Relaxed structures from a DFT study of Si on Ga's site at the Ga core of the 90° Shockley partial in GaAs (F-43m)

They can include metastable forms and reference structures, such as a clean host or a free molecule. Learned potentials proposed many of the starting structures, and made any amorphous part.

The defect in the dipole's cell (As288Ga287Si, charge +1), relaxed in r2SCAN:
576
Lattice="19.6274 -19.6999 0.0151 21.968 19.6999 -0.0305 0 0 16.0337" pbc="T T T"
Ga 22.718 -15.991 0.01
As 15.679 -13.529 0.011
As 22.62 -13.536 0.006
Ga 18 -12.708 0.012
As 10.982 -10.253 0.023
As 17.969 -10.248 0.009
Ga 20.289 -9.432 0.007
As 20.325 -6.974 0.008
As 27.202 -6.991 0
Ga 22.643 -6.152 0.004
Ga 29.506 -6.203 0.019
Ga 8.602 -6.117 0.02
Ga 15.707 -6.142 0.002
As 8.51 -3.652 0.017
As 15.835 -3.685 -0.002
As 22.765 -3.692 0.003
As 29.563 -3.745 0.013
Ga 3.81 -2.866 0.014
Ga 18.196 -2.869 0.003
Ga 25.085 -2.864 -0.005
As 18.538 -0.424 0.006
Ga 1.111 0.418 0.016
Ga 7.883 0.426 0.044
As 35.446 2.827 0.004
As 21.144 2.871 -0.002
As 14.366 2.993 -0.002
Ga 23.475 3.709 -0.005
Ga 37.756 3.713 -0.012
Ga 16.65 3.752 0.001
As 30.602 6.105 0.031
As 16.711 6.184 0.006
As 23.584 6.163 -0.001
Ga 19.007 6.991 -0.002
Ga 25.914 6.977 0.003
Ga 32.939 6.958 0.001
As 12.133 9.405 -0.015
As 19.024 9.436 0.003
As 25.95 9.439 -0.001
Ga 14.43 10.2 0.026
Ga 21.322 10.264 -0.006
Ga 28.276 10.262 0.011
As 21.282 12.719 -0.01
As 28.251 12.729 -0.005
Ga 16.688 13.461 -0.009
Ga 23.584 13.543 -0.012
As 23.474 15.999 -0.023
Ga 18.85 16.798 -0.021
As 3.46 -0.413 0.068
Ga 30.587 3.619 0.086
As 14.404 12.639 0.068
Ga 31.874 -3.018 0.216
Ga 13.912 0.609 0.268
As 32.431 -0.628 0.726
Ga 11.665 0.617 1.277
As 34.725 -0.617 1.742
As 12.239 -3.557 1.844
Ga 12.177 -6.047 1.94
Ga 24.328 0.426 1.935
As 10.971 2.924 1.89
Ga 8.703 7.003 1.938
As 16.982 -16.814 2.011
Ga 19.286 -15.982 2.015
As 19.169 -13.531 2.013
As 26.043 -13.502 1.987
Ga 14.471 -12.742 2.017
Ga 21.473 -12.711 2.01
As 14.467 -10.259 2.012
As 21.439 -10.258 2.008
As 28.308 -10.266 1.983
Ga 30.616 -9.512 2
Ga 9.818 -9.39 2.03
Ga 16.802 -9.431 2.016
Ga 23.74 -9.431 2.007
As 30.607 -7.085 2.007
As 16.841 -6.963 2.022
As 23.769 -6.98 2.007
As 9.83 -6.896 2.019
Ga 19.179 -6.151 2.014
Ga 26.074 -6.175 2.001
As 5.028 -3.668 2.025
As 19.307 -3.691 2.02
As 26.167 -3.719 1.999
Ga 35.107 -3.037 2.008
Ga 21.645 -2.858 2.004
Ga 28.471 -2.934 2.014
Ga 14.687 -2.809 1.979
As 28.791 -0.476 1.95
As 21.972 -0.41 1.989
Ga 17.505 0.413 2.035
Ga 39.276 0.433 1.969
As 4.232 2.872 1.998
As 17.719 2.869 2.006
As 24.638 2.873 1.989
Ga 34.156 3.575 2.009
Ga 20.023 3.7 2.005
Ga 27.01 3.67 1.999
Ga 6.478 3.762 1.97
Ga 13.213 3.823 1.97
As 27.089 6.139 2.001
As 34.101 6.075 1.996
As 13.272 6.238 2.001
As 20.129 6.154 2.003
Ga 29.437 6.944 2.041
Ga 15.578 6.984 2.011
Ga 22.438 6.988 2.003
As 15.583 9.418 2.026
As 22.473 9.446 2.001
As 29.464 9.432 2.015
Ga 17.873 10.24 2.008
Ga 24.788 10.272 2.001
As 17.833 12.687 2.007
As 24.763 12.733 1.995
Ga 20.118 13.523 1.996
Ga 27.08 13.569 2.002
As 20.006 15.977 1.983
Ga 22.286 16.816 1.98
As 21.964 19.274 1.981
Ga 32.892 -6.305 2.115
Ga 7.347 -2.794 2.067
As 15.214 -0.401 2.068
Ga 4.655 0.426 2.059
As 31.709 2.772 2.139
As 32.856 -3.874 2.24
As 7.05 -0.337 2.196
Ga 31.035 0.397 2.455
As 11.742 -0.364 3.611
Ga 11.182 -2.752 3.908
As 38.081 -0.428 3.913
Ga 27.646 0.404 3.905
Ga 35.696 0.416 3.879
Ga 9.853 3.805 3.92
As 9.848 6.233 3.936
As 20.438 -16.823 4.017
Ga 22.726 -15.992 4.021
As 15.676 -13.539 4.017
As 22.617 -13.543 4.013
Ga 17.999 -12.715 4.015
Ga 24.906 -12.718 4.008
As 10.981 -10.26 4.028
As 17.971 -10.256 4.015
As 24.865 -10.274 4.007
Ga 27.161 -9.481 3.993
Ga 13.303 -9.383 4.006
Ga 20.29 -9.439 4.013
As 20.327 -6.982 4.013
As 27.16 -7.048 4.003
As 13.322 -6.891 3.983
Ga 29.469 -6.336 4.01
Ga 22.641 -6.154 4.009
Ga 15.68 -6.107 4.022
Ga 8.671 -6.005 4.029
As 29.462 -3.921 4.001
As 36.239 -3.768 4.032
As 22.76 -3.699 4.006
As 15.776 -3.64 4.032
As 8.698 -3.496 4.032
Ga 3.786 -2.878 4.018
Ga 25.075 -2.877 4
Ga 18.161 -2.848 4.02
As 3.451 -0.422 4.012
As 25.346 -0.423 3.976
Ga 1.131 0.423 3.991
Ga 14.042 0.398 4.045
Ga 20.87 0.421 4.027
As 28.149 2.828 4.026
As 14.284 2.869 3.954
As 21.154 2.872 4.006
As 35.417 2.859 3.996
As 7.572 2.998 3.988
Ga 16.581 3.685 4.002
Ga 23.487 3.703 3.997
Ga 37.755 3.702 3.979
As 16.683 6.138 4.012
As 23.596 6.164 4.001
Ga 32.94 6.946 4.009
Ga 12.138 7.018 4.002
Ga 18.983 6.962 4.006
Ga 25.927 6.987 4.002
As 12.131 9.443 4.009
As 19.013 9.413 4.007
As 25.97 9.457 4.001
Ga 14.441 10.194 4.038
Ga 21.31 10.251 4.005
Ga 28.301 10.3 4.01
As 21.273 12.706 4
As 28.306 12.785 4
Ga 16.69 13.481 4.019
Ga 23.574 13.532 3.996
As 23.458 15.987 3.986
Ga 18.854 16.819 3.98
As 18.519 -0.405 4.082
Ga 30.57 3.612 4.133
As 30.597 6.098 4.074
As 14.424 12.622 4.079
Ga 31.67 -3.045 4.244
Ga 8.068 0.612 4.293
As 31.154 -0.641 4.772
Ga 10.309 0.605 5.317
As 28.852 -0.625 5.763
As 34.779 -0.48 5.926
Ga 39.256 0.422 5.928
As 10.944 2.925 5.895
As 16.96 -16.823 6.016
Ga 19.272 -15.995 6.02
As 19.161 -13.539 6.022
As 26.044 -13.503 6.023
Ga 14.507 -12.695 6.021
Ga 21.468 -12.722 6.02
As 21.432 -10.267 6.019
As 28.31 -10.259 5.998
As 14.482 -10.224 6.009
Ga 30.611 -9.483 6.028
Ga 9.816 -9.393 6.031
Ga 16.815 -9.419 6.017
Ga 23.733 -9.445 6.011
As 30.605 -7.054 6.038
As 16.852 -6.96 6.013
As 23.757 -6.996 6.014
As 9.827 -6.901 6.029
Ga 26.062 -6.207 6.011
Ga 19.187 -6.15 6.015
Ga 12.171 -6.049 6.008
As 26.129 -3.761 6.012
As 4.999 -3.701 6.014
As 19.314 -3.695 6.013
As 12.224 -3.561 6.003
Ga 28.427 -3.03 5.987
Ga 21.651 -2.864 6.012
Ga 35.081 -2.944 6.018
Ga 7.303 -2.814 6.013
As 21.982 -0.417 6.023
Ga 24.303 0.437 6.001
As 4.231 2.877 6.011
As 17.692 2.864 6.013
As 24.619 2.882 6.01
Ga 13.233 3.717 5.966
Ga 20.012 3.688 6.006
Ga 26.976 3.698 6.003
Ga 34.236 3.692 6.038
Ga 6.492 3.759 6.014
As 20.123 6.146 6.01
As 13.26 6.164 5.989
As 27.077 6.159 6.014
As 34.155 6.156 6.012
Ga 8.706 7.006 5.956
Ga 15.558 6.96 6.017
Ga 22.435 6.975 6.005
Ga 29.421 6.972 6.05
As 15.577 9.401 6.038
As 22.47 9.433 6.007
As 29.457 9.45 6.023
Ga 17.871 10.221 6.012
Ga 24.784 10.256 6.005
As 17.841 12.667 6.01
As 24.751 12.715 5.999
Ga 20.119 13.529 6.002
Ga 27.066 13.544 5.997
As 20.009 15.988 5.989
Ga 22.291 16.826 5.989
As 21.985 19.287 5.965
Ga 32.901 -6.291 6.092
Ga 14.635 -2.78 6.057
As 6.747 -0.405 6.094
Ga 4.469 0.415 6.053
Ga 17.314 0.422 6.075
As 32.869 -3.858 6.173
As 14.912 -0.329 6.202
As 31.909 2.825 6.152
Ga 32.552 0.442 6.46
As 10.199 -0.383 7.632
Ga 10.812 -2.77 7.91
As 25.507 -0.423 7.94
Ga 27.9 0.417 7.898
Ga 35.932 0.392 7.882
Ga 9.865 3.783 7.902
As 20.431 -16.824 8.027
Ga 22.72 -15.995 8.023
As 15.679 -13.528 8.027
As 22.623 -13.539 8.024
Ga 18 -12.707 8.027
Ga 24.905 -12.682 8.016
As 10.98 -10.249 8.039
As 17.969 -10.247 8.025
As 24.88 -10.239 8.018
Ga 13.311 -9.405 8.02
Ga 20.289 -9.432 8.022
Ga 27.183 -9.44 8.004
As 20.325 -6.974 8.023
As 27.203 -6.993 8.017
As 13.348 -6.926 7.998
Ga 22.643 -6.152 8.02
Ga 29.507 -6.203 8.036
Ga 8.594 -6.117 8.034
Ga 15.701 -6.136 8.02
As 36.23 -3.795 8.005
As 8.504 -3.658 8.032
As 15.826 -3.679 8.014
As 22.765 -3.693 8.019
As 29.564 -3.746 8.03
Ga 3.811 -2.865 8.03
Ga 18.188 -2.867 8.021
Ga 25.085 -2.865 8.01
As 18.518 -0.422 8.026
As 38.228 -0.436 7.964
Ga 1.112 0.418 8.041
Ga 20.845 0.422 8.006
As 35.446 2.828 8.02
As 7.63 2.878 7.99
As 21.14 2.87 8.014
As 28.186 2.856 7.984
As 14.355 2.998 8.007
Ga 16.642 3.749 8.018
Ga 23.472 3.707 8.012
Ga 37.757 3.714 8.004
As 30.602 6.106 8.048
As 9.841 6.212 7.954
As 16.711 6.184 8.022
As 23.582 6.162 8.015
Ga 12.14 6.984 7.987
Ga 19.006 6.99 8.015
Ga 25.912 6.976 8.02
Ga 32.939 6.96 8.017
As 12.135 9.413 8.002
As 19.025 9.436 8.02
As 25.948 9.437 8.016
Ga 14.432 10.206 8.042
Ga 21.322 10.264 8.011
Ga 28.273 10.26 8.028
As 21.282 12.719 8.007
As 28.247 12.725 8.011
Ga 16.69 13.464 8.007
Ga 23.584 13.543 8.004
As 23.475 15.999 7.995
Ga 18.851 16.799 7.996
As 3.46 -0.413 8.1
Ga 7.912 0.401 8.067
Ga 30.587 3.62 8.102
As 14.406 12.644 8.085
Ga 31.874 -3.018 8.233
Ga 13.888 0.618 8.305
As 32.431 -0.627 8.742
Ga 11.624 0.642 9.314
As 34.725 -0.617 9.758
As 12.229 -3.535 9.883
Ga 24.328 0.426 9.95
As 10.968 2.957 9.893
As 16.981 -16.814 10.027
Ga 19.285 -15.982 10.03
As 19.169 -13.53 10.028
As 26.047 -13.513 10.007
Ga 14.471 -12.741 10.032
Ga 21.473 -12.711 10.024
As 14.466 -10.258 10.026
As 21.439 -10.257 10.023
As 28.308 -10.262 10.005
Ga 30.617 -9.511 10.017
Ga 9.818 -9.389 10.047
Ga 16.802 -9.431 10.031
Ga 23.74 -9.432 10.022
As 30.607 -7.084 10.026
As 16.841 -6.963 10.036
As 23.77 -6.981 10.022
As 9.829 -6.894 10.033
Ga 19.179 -6.152 10.029
Ga 26.075 -6.176 10.018
Ga 12.173 -6.033 9.972
As 5.028 -3.667 10.042
As 19.308 -3.692 10.034
As 26.168 -3.719 10.015
Ga 35.107 -3.037 10.025
Ga 21.645 -2.858 10.019
Ga 28.471 -2.934 10.03
Ga 14.684 -2.814 10.003
As 28.792 -0.476 9.966
As 21.971 -0.41 10.002
Ga 39.271 0.433 9.987
As 4.235 2.871 10.015
As 17.715 2.867 10.023
As 24.637 2.873 10.005
Ga 34.156 3.575 10.025
Ga 6.486 3.746 9.962
Ga 20.021 3.699 10.022
Ga 27.01 3.67 10.015
Ga 13.216 3.835 9.978
As 27.089 6.139 10.018
As 34.101 6.076 10.012
As 13.274 6.247 10.014
As 20.128 6.153 10.021
Ga 8.702 7.008 9.956
Ga 15.581 6.988 10.025
Ga 22.437 6.987 10.02
As 15.584 9.421 10.042
As 22.473 9.445 10.018
As 29.464 9.432 10.031
Ga 17.874 10.241 10.025
Ga 24.788 10.272 10.018
As 17.833 12.688 10.024
As 24.763 12.733 10.012
Ga 20.118 13.523 10.013
Ga 27.081 13.569 10.017
As 20.006 15.977 10
Ga 22.285 16.816 9.996
As 21.958 19.273 10
Ga 32.892 -6.304 10.132
Ga 7.348 -2.793 10.077
As 15.189 -0.403 10.1
Ga 4.661 0.427 10.09
Ga 17.49 0.412 10.062
Ga 29.437 6.944 10.058
As 7.067 -0.333 10.232
As 31.709 2.772 10.155
As 32.856 -3.874 10.257
Ga 31.035 0.397 10.471
As 11.704 -0.325 11.717
Ga 11.15 -2.756 11.949
As 38.076 -0.43 11.93
Ga 27.647 0.405 11.92
Ga 35.692 0.415 11.896
Ga 9.847 3.816 11.902
As 20.438 -16.822 12.033
Ga 22.726 -15.988 12.033
As 15.675 -13.54 12.032
As 22.615 -13.54 12.029
Ga 17.998 -12.716 12.031
Ga 24.904 -12.717 12.019
As 10.982 -10.261 12.044
As 17.971 -10.258 12.03
As 24.865 -10.273 12.023
Ga 27.16 -9.479 12.013
Ga 13.305 -9.389 12.022
Ga 20.29 -9.439 12.028
As 20.329 -6.982 12.028
As 27.16 -7.046 12.022
As 13.327 -6.897 11.999
Ga 29.468 -6.336 12.028
Ga 22.642 -6.154 12.024
Ga 15.685 -6.113 12.04
Ga 8.671 -6.019 12.046
As 29.461 -3.921 12.019
As 36.237 -3.77 12.049
As 22.762 -3.698 12.021
As 15.786 -3.647 12.047
As 8.685 -3.508 12.049
Ga 3.784 -2.88 12.033
Ga 18.169 -2.851 12.036
Ga 25.076 -2.877 12.016
As 3.443 -0.424 12.029
As 25.348 -0.423 11.991
Ga 1.123 0.424 12.009
Ga 20.877 0.421 12.041
As 28.15 2.828 12.042
As 14.289 2.876 11.964
As 21.156 2.872 12.021
As 35.416 2.858 12.013
As 7.574 3.008 12.01
Ga 16.591 3.687 12.02
Ga 23.489 3.703 12.013
Ga 37.753 3.701 11.994
As 16.682 6.139 12.028
As 9.85 6.238 11.959
As 23.597 6.164 12.018
Ga 32.941 6.944 12.026
Ga 12.142 7.018 12.018
Ga 18.984 6.962 12.024
Ga 25.927 6.987 12.019
As 12.131 9.442 12.027
As 19.012 9.413 12.024
As 25.97 9.457 12.018
Ga 21.31 10.25 12.022
Ga 28.301 10.297 12.027
As 21.272 12.706 12.017
As 28.304 12.782 12.016
Ga 16.689 13.48 12.036
Ga 23.574 13.531 12.013
As 23.456 15.986 12.003
Ga 18.851 16.818 11.997
As 18.526 -0.408 12.096
Ga 14.049 0.415 12.088
As 30.597 6.098 12.09
Ga 14.441 10.192 12.055
As 14.423 12.621 12.096
Ga 30.57 3.611 12.15
Ga 31.67 -3.045 12.261
Ga 8.062 0.638 12.343
As 31.154 -0.641 12.789
Si 10.318 0.642 13.382
As 28.851 -0.624 13.78
As 34.778 -0.481 13.944
Ga 39.25 0.421 13.944
As 10.922 2.904 13.892
As 16.959 -16.823 14.032
Ga 19.27 -15.994 14.036
As 19.159 -13.539 14.038
As 26.039 -13.493 14.038
Ga 14.508 -12.7 14.036
Ga 21.465 -12.72 14.036
As 21.43 -10.265 14.035
As 28.31 -10.26 14.018
As 14.485 -10.232 14.023
Ga 30.611 -9.484 14.047
Ga 9.818 -9.399 14.049
Ga 16.817 -9.424 14.033
Ga 23.731 -9.443 14.027
As 16.857 -6.965 14.029
As 23.756 -6.994 14.031
As 9.829 -6.906 14.048
Ga 19.191 -6.152 14.032
Ga 26.06 -6.205 14.028
Ga 12.177 -6.068 14.024
As 26.128 -3.758 14.029
As 4.997 -3.702 14.032
As 19.32 -3.697 14.028
As 12.243 -3.576 14.005
Ga 28.427 -3.029 14.004
Ga 21.656 -2.864 14.028
Ga 35.08 -2.946 14.035
Ga 7.303 -2.829 14.032
As 21.989 -0.417 14.037
Ga 24.308 0.438 14.016
As 4.229 2.884 14.026
As 17.7 2.865 14.03
As 24.622 2.883 14.026
Ga 13.256 3.691 13.989
Ga 20.019 3.689 14.023
Ga 26.978 3.699 14.019
Ga 6.484 3.773 14.036
As 13.245 6.143 14.008
As 20.125 6.147 14.027
As 27.078 6.159 14.031
As 34.155 6.153 14.029
Ga 15.551 6.947 14.035
Ga 8.704 7.004 13.978
Ga 22.437 6.976 14.022
As 22.471 9.434 14.024
As 29.457 9.449 14.04
Ga 17.867 10.215 14.029
Ga 24.786 10.256 14.022
As 17.838 12.662 14.027
As 24.752 12.716 14.016
Ga 20.116 13.526 14.019
Ga 27.067 13.542 14.015
As 20.006 15.985 14.006
Ga 22.288 16.825 14.006
As 21.977 19.285 13.98
As 30.604 -7.056 14.056
Ga 32.9 -6.293 14.11
Ga 14.656 -2.786 14.072
As 6.752 -0.412 14.107
Ga 4.466 0.425 14.057
Ga 17.339 0.421 14.092
Ga 34.235 3.691 14.055
Ga 29.421 6.971 14.067
As 15.57 9.39 14.055
As 32.868 -3.859 14.19
As 14.942 -0.336 14.218
As 31.909 2.824 14.169
Ga 32.551 0.442 14.478
As 10.186 -0.368 15.591
Ga 10.83 -2.801 15.892
Ga 27.9 0.417 15.916
Ga 35.931 0.391 15.899
As 20.43 -16.824 16.042
Ga 24.899 -12.675 16.034
As 24.877 -10.234 16.033
Ga 13.315 -9.417 16.033
Ga 27.182 -9.438 16.022
As 13.357 -6.943 16.01
As 36.228 -3.797 16.022
As 25.507 -0.422 15.958
As 38.227 -0.437 15.981
Ga 20.859 0.423 16.021
As 7.608 2.892 16.015
As 28.186 2.856 16.001
Ga 9.854 3.756 15.954
As 9.844 6.191 15.966
Ga 12.139 6.975 16.011
